Relaxed structures: F-43m AlSb(100) on Fm-3m LiBr(100)

4 cells of AlSb(100) on 5 of LiBr(100), with [01-1] along [01-3]; the film is strained by −1.3% and −1.3% in the plane and +1.5% along its normal. The learned potential PET-MAD placed the film on the substrate, for up to three pairs of terminations. DFT then relaxed up to 6 Å on each side of the interface, with the rest of the substrate held and the rest of the film rigid, and the same atoms of each slab alone.

The interface (32 Al, 35 Br, 35 Li and 32 Sb atoms), relaxed in r2SCAN+rVV10:
134
Lattice="3.8478 7.6956 0 -7.6956 3.8478 0 0 0 56" pbc="T T F"
Br -1.922 1.92 6.972
Br -5.77 5.768 6.972
Br -1.922 5.768 6.972
Br 1.925 5.768 6.972
Br -1.922 9.615 6.972
Li -7.694 3.849 7.207
Li -3.846 3.849 7.207
Li 0.002 3.849 7.207
Li -3.846 7.697 7.207
Li 0.002 7.697 7.207
Li -1.912 1.931 9.686
Li -5.76 5.779 9.686
Li -1.912 5.779 9.686
Li 1.936 5.779 9.686
Li -1.912 9.627 9.686
Br -3.846 3.845 9.77
Br 0.002 3.845 9.77
Br -3.846 7.692 9.77
Br 0.002 7.692 9.77
Br -3.846 11.54 9.77
Li 0 0 12.452
Br -1.924 1.924 12.452
Li -3.848 3.848 12.452
Li 0 3.848 12.452
Br -5.772 5.772 12.452
Br -1.924 5.772 12.452
Br 1.924 5.772 12.452
Li -3.848 7.696 12.452
Li 0 7.696 12.452
Br -1.924 9.62 12.452
Br 0 0 15.173
Li -1.924 1.924 15.173
Br -3.848 3.848 15.173
Br 0 3.848 15.173
Li -5.772 5.772 15.173
Li -1.924 5.772 15.173
Li 1.924 5.772 15.173
Br -3.848 7.696 15.173
Br 0 7.696 15.173
Li -1.924 9.62 15.173
Li 0 0 17.894
Br -1.924 1.924 17.894
Li -3.848 3.848 17.894
Li 0 3.848 17.894
Br -5.772 5.772 17.894
Br -1.924 5.772 17.894
Br 1.924 5.772 17.894
Li -3.848 7.696 17.894
Li 0 7.696 17.894
Br -1.924 9.62 17.894
Li -5.676 5.79 20.461
Li -2.004 5.776 20.466
Li -1.981 1.98 20.637
Br -7.631 3.906 20.595
Li 2.002 5.704 20.59
Br -3.838 7.654 20.613
Br -0.062 7.67 20.597
Br 0.007 3.842 20.672
Br -3.847 3.9 20.693
Li -1.954 9.61 20.754
Li 3.779 7.65 23.137
Li 0.055 7.752 23.13
Br 1.939 5.845 23.174
Br -1.927 1.882 23.263
Li 0.068 3.761 23.3
Br -1.977 9.619 23.467
Br -1.602 5.595 24.025
Br -5.758 5.854 24.022
Li -3.827 3.453 24.116
Li -4.301 8.428 24.819
Al -0.85 6.264 26.327
Al -6.284 5 26.407
Sb -0.967 1.938 26.968
Sb -4.196 3.583 26.987
Sb 1.52 5.478 26.985
Sb -2.82 7.718 27.081
Al 0.323 3.668 28.609
Al -3.513 5.626 28.63
Al 2.249 7.558 28.585
Al -1.574 9.512 28.636
Sb -1.58 4.667 30.195
Sb -5.445 6.58 30.199
Sb 0.335 8.502 30.188
Sb -3.524 10.459 30.183
Al -2.557 2.744 31.752
Al -6.404 4.668 31.752
Al -0.633 6.592 31.752
Al -4.481 8.516 31.752
Sb -0.633 1.782 33.316
Sb -4.481 3.706 33.316
Sb 1.291 5.63 33.316
Sb -2.557 7.553 33.316
Al 0.329 3.706 34.88
Al -3.519 5.63 34.88
Al 2.253 7.554 34.88
Al -1.595 9.477 34.88
Sb -1.595 4.668 36.444
Sb -5.443 6.592 36.444
Sb 0.329 8.516 36.444
Sb -3.519 10.439 36.444
Al -2.557 2.744 38.007
Al -6.404 4.668 38.007
Al -0.633 6.592 38.007
Al -4.481 8.516 38.007
Sb -0.633 1.782 39.571
Sb -4.481 3.706 39.571
Sb 1.291 5.63 39.571
Sb -2.557 7.553 39.571
Al 0.329 3.706 41.135
Al -3.519 5.63 41.135
Al 2.253 7.554 41.135
Al -1.595 9.477 41.135
Sb -1.595 4.668 42.699
Sb -5.443 6.592 42.699
Sb 0.329 8.516 42.699
Sb -3.519 10.439 42.699
Al -2.557 2.744 44.263
Al -6.404 4.668 44.263
Al -0.633 6.592 44.263
Al -4.481 8.516 44.263
Sb -0.664 1.808 45.824
Sb -4.439 3.698 45.829
Sb 1.333 5.622 45.829
Sb -2.588 7.58 45.824
Al 0.328 3.714 47.447
Al -3.521 5.644 47.449
Al 2.25 7.568 47.449
Al -1.596 9.486 47.447
Al -2.563 2.756 48.27
Al -4.487 8.528 48.27
Sb -1.468 4.935 49.051
Sb -5.577 6.343 49.054
Sb 0.195 8.267 49.054
Sb -3.392 10.707 49.051

The strained slab of F-43m AlSb(100) alone (32 Al and 32 Sb atoms), relaxed in r2SCAN+rVV10:
64
Lattice="3.8478 7.6956 0 -7.6956 3.8478 0 0 0 35.84" pbc="T T F"
Sb -0.953 1.949 6.834
Sb -4.143 3.545 6.833
Sb 1.628 5.468 6.833
Sb -2.877 7.721 6.834
Al -6.396 4.669 7.072
Al -0.625 6.593 7.07
Al 0.336 3.709 8.496
Al -3.512 5.633 8.497
Al 2.26 7.557 8.497
Al -1.587 9.481 8.496
Sb -1.583 4.682 10.098
Sb -5.441 6.585 10.098
Sb 0.331 8.509 10.099
Sb -3.507 10.454 10.098
Al -2.551 2.749 11.662
Al -6.399 4.673 11.662
Al -0.627 6.597 11.662
Al -4.475 8.52 11.662
Sb -0.627 1.787 13.226
Sb -4.475 3.711 13.226
Sb 1.297 5.635 13.226
Sb -2.551 7.558 13.226
Al 0.335 3.711 14.79
Al -3.513 5.635 14.79
Al 2.259 7.558 14.79
Al -1.589 9.482 14.79
Sb -1.589 4.673 16.354
Sb -5.437 6.597 16.354
Sb 0.335 8.52 16.354
Sb -3.513 10.444 16.354
Al -2.551 2.749 17.918
Al -6.399 4.673 17.918
Al -0.627 6.597 17.918
Al -4.475 8.52 17.918
Sb -0.627 1.787 19.482
Sb -4.475 3.711 19.482
Sb 1.297 5.635 19.482
Sb -2.551 7.558 19.482
Al 0.335 3.711 21.046
Al -3.513 5.635 21.046
Al 2.259 7.558 21.046
Al -1.589 9.482 21.046
Sb -1.589 4.673 22.609
Sb -5.437 6.597 22.609
Sb 0.335 8.52 22.609
Sb -3.513 10.444 22.609
Al -2.551 2.749 24.173
Al -6.399 4.673 24.173
Al -0.627 6.597 24.173
Al -4.475 8.52 24.173
Sb -0.659 1.813 25.735
Sb -4.433 3.703 25.739
Sb 1.338 5.627 25.739
Sb -2.583 7.585 25.735
Al 0.334 3.719 27.357
Al -3.516 5.649 27.359
Al 2.256 7.573 27.359
Al -1.59 9.491 27.357
Al -2.558 2.761 28.18
Al -4.482 8.533 28.18
Sb -1.462 4.94 28.962
Sb -5.571 6.348 28.965
Sb 0.2 8.272 28.965
Sb -3.386 10.712 28.962

The interface (32 Al, 35 Br, 35 Li and 32 Sb atoms), relaxed in r2SCAN+rVV10:
134
Lattice="3.8478 7.6956 0 -7.6956 3.8478 0 0 0 60.48" pbc="T T F"
Br -1.922 1.92 7.53
Br -5.77 5.768 7.53
Br -1.922 5.768 7.53
Br 1.925 5.768 7.53
Br -1.922 9.615 7.53
Li -7.694 3.849 7.764
Li -3.846 3.849 7.764
Li 0.002 3.849 7.764
Li -3.846 7.697 7.764
Li 0.002 7.697 7.764
Li -1.912 1.931 10.243
Li -5.76 5.779 10.243
Li -1.912 5.779 10.243
Li 1.936 5.779 10.243
Li -1.912 9.627 10.243
Br -3.846 3.845 10.327
Br 0.002 3.845 10.327
Br -3.846 7.692 10.327
Br 0.002 7.692 10.327
Br -3.846 11.54 10.327
Li 0 0 13.01
Br -1.924 1.924 13.01
Li -3.848 3.848 13.01
Li 0 3.848 13.01
Br -5.772 5.772 13.01
Br -1.924 5.772 13.01
Br 1.924 5.772 13.01
Li -3.848 7.696 13.01
Li 0 7.696 13.01
Br -1.924 9.62 13.01
Br 0 0 15.731
Li -1.924 1.924 15.731
Br -3.848 3.848 15.731
Br 0 3.848 15.731
Li -5.772 5.772 15.731
Li -1.924 5.772 15.731
Li 1.924 5.772 15.731
Br -3.848 7.696 15.731
Br 0 7.696 15.731
Li -1.924 9.62 15.731
Li 0 0 18.451
Br -1.924 1.924 18.451
Li -3.848 3.848 18.451
Li 0 3.848 18.451
Br -5.772 5.772 18.451
Br -1.924 5.772 18.451
Br 1.924 5.772 18.451
Li -3.848 7.696 18.451
Li 0 7.696 18.451
Br -1.924 9.62 18.451
Br -3.858 3.846 21.148
Br 0.016 3.847 21.149
Li -1.914 1.925 21.221
Li -5.769 5.77 21.244
Li -1.923 5.774 21.188
Li 1.931 5.781 21.245
Br -3.851 7.705 21.166
Br 0.008 7.699 21.154
Li -1.924 9.615 21.247
Br -3.84 11.538 21.185
Li -3.858 3.84 23.736
Li 0.015 3.847 23.737
Li -7.661 3.836 23.814
Li -3.859 7.712 23.77
Li 0.011 7.704 23.751
Br -1.924 1.95 23.906
Br -1.914 5.763 23.857
Br -5.76 5.774 23.98
Br 1.918 5.779 23.996
Br -1.911 9.6 23.994
Sb -0.813 0.557 27.249
Sb -2.808 6.402 27.301
Al 0.143 1.805 29.234
Al 2.634 6.751 29.247
Al -3.145 4.85 29.273
Al -1.76 7.579 29.283
Sb -1.476 3.349 30.701
Sb -5.365 5.227 30.696
Sb 0.433 7.135 30.713
Sb -3.404 9.116 30.706
Al -2.495 1.422 32.27
Al -6.317 3.331 32.304
Al -0.539 5.247 32.312
Al -4.421 7.186 32.268
Sb -0.555 0.448 33.852
Sb -4.403 2.372 33.852
Sb 1.369 4.296 33.852
Sb -2.479 6.219 33.852
Al 0.407 2.372 35.416
Al -3.441 4.295 35.416
Al 2.331 6.219 35.416
Al -1.517 8.143 35.416
Sb -1.517 3.334 36.98
Sb -5.365 5.258 36.98
Sb 0.407 7.181 36.98
Sb -3.441 9.105 36.98
Al -2.479 1.41 38.543
Al -6.327 3.334 38.543
Al -0.555 5.258 38.543
Al -4.403 7.181 38.543
Sb -0.555 0.448 40.107
Sb -4.403 2.372 40.107
Sb 1.369 4.296 40.107
Sb -2.479 6.219 40.107
Al 0.407 2.372 41.671
Al -3.441 4.295 41.671
Al 2.331 6.219 41.671
Al -1.517 8.143 41.671
Sb -1.517 3.334 43.235
Sb -5.365 5.258 43.235
Sb 0.407 7.181 43.235
Sb -3.441 9.105 43.235
Al -2.479 1.41 44.799
Al -6.327 3.334 44.799
Al -0.555 5.258 44.799
Al -4.403 7.181 44.799
Sb -0.555 0.448 46.363
Sb -4.403 2.372 46.363
Sb 1.369 4.296 46.363
Sb -2.479 6.219 46.363
Al 0.393 2.353 47.927
Al -3.435 4.315 47.912
Al 2.337 6.239 47.912
Al -1.53 8.124 47.927
Sb -1.519 3.357 49.495
Sb -5.349 5.272 49.495
Sb 0.423 7.196 49.495
Sb -3.443 9.129 49.495
Al -3.022 1.702 50.923
Al -5.778 3.08 50.928
Al -0.006 5.004 50.928
Al -4.945 7.474 50.923
Sb -4.468 2.247 52.944
Sb 1.303 4.171 52.944

The strained slab of F-43m AlSb(100) alone (32 Al and 32 Sb atoms), relaxed in r2SCAN+rVV10:
64
Lattice="3.8478 7.6956 0 -7.6956 3.8478 0 0 0 40.32" pbc="T T F"
Sb -0.725 0.535 7.309
Sb -2.65 6.306 7.31
Al 0.138 1.82 9.306
Al -3.159 4.844 9.306
Al 2.613 6.769 9.306
Al -1.786 7.591 9.306
Sb -1.501 3.346 10.758
Sb -5.364 5.239 10.758
Sb 0.407 7.163 10.758
Sb -3.425 9.118 10.758
Al -2.503 1.422 12.332
Al -4.426 7.194 12.332
Al -6.322 3.332 12.355
Al -0.55 5.255 12.355
Sb -0.565 0.45 13.904
Sb -4.412 2.374 13.904
Sb 1.359 4.298 13.904
Sb -2.489 6.222 13.904
Al 0.397 2.374 15.468
Al -3.451 4.298 15.468
Al 2.321 6.222 15.468
Al -1.527 8.146 15.468
Sb -1.527 3.336 17.032
Sb -5.374 5.26 17.032
Sb 0.397 7.184 17.032
Sb -3.451 9.108 17.032
Al -2.489 1.412 18.595
Al -6.336 3.336 18.595
Al -0.565 5.26 18.595
Al -4.413 7.184 18.595
Sb -0.565 0.45 20.159
Sb -4.412 2.374 20.159
Sb 1.359 4.298 20.159
Sb -2.489 6.222 20.159
Al 0.397 2.374 21.723
Al -3.451 4.298 21.723
Al 2.321 6.222 21.723
Al -1.527 8.146 21.723
Sb -1.527 3.336 23.287
Sb -5.374 5.26 23.287
Sb 0.397 7.184 23.287
Sb -3.451 9.108 23.287
Al -2.489 1.412 24.851
Al -6.336 3.336 24.851
Al -0.565 5.26 24.851
Al -4.413 7.184 24.851
Sb -0.565 0.45 26.415
Sb -4.412 2.374 26.415
Sb 1.359 4.298 26.415
Sb -2.489 6.222 26.415
Al 0.384 2.355 27.979
Al -3.444 4.317 27.963
Al 2.328 6.241 27.963
Al -1.54 8.127 27.979
Sb -1.529 3.359 29.547
Sb -5.359 5.274 29.547
Sb 0.413 7.198 29.547
Sb -3.453 9.131 29.547
Al -3.031 1.705 30.975
Al -5.787 3.083 30.98
Al -0.016 5.007 30.98
Al -4.955 7.477 30.975
Sb -4.478 2.249 32.995
Sb 1.294 4.173 32.995
